Relaxed structures from a DFT study of gaseous RuF3(NH2); name: amidotrifluororuthenium

They can include metastable forms and fragments. An ion may have rearranged or come apart. Learned potentials proposed many of the starting structures.

The neutral form of RuF3(NH2) (3 F, 2 H, 1 N and 1 Ru atoms, quintet), relaxed in ωB97X-D3(BJ):
7
pbc="F F F"
Ru -0.686 0.182 -0.174
F -1.228 -0.629 1.397
F -2.446 0.662 -0.624
F -0.007 0.955 -1.712
N 1.11 -0.298 0.283
H 1.349 -0.802 1.128
H 1.906 -0.07 -0.299

The cation of RuF3(NH2) (3 F, 2 H, 1 N and 1 Ru atoms, charge +1, doublet), relaxed in ωB97X-D3(BJ):
7
pbc="F F F"
Ru -0.592 0.371 -0.303
F -1.053 0.169 1.431
F -1.728 -0.748 -1.077
F -0.3 2.118 -0.37
N 0.924 -0.466 0.024
H 1.108 -0.794 0.976
H 1.64 -0.65 -0.681

The anion of RuF3(NH2) (3 F, 2 H, 1 N and 1 Ru atoms, charge -1, quartet), relaxed in ωB97X-D3(BJ):
7
pbc="F F F"
Ru -0.667 0.217 -0.155
F -1.253 -0.596 1.467
F -2.491 0.581 -0.697
F 0.021 0.992 -1.754
N 1.161 -0.178 0.369
H 1.336 -0.859 1.093
H 1.894 -0.156 -0.325
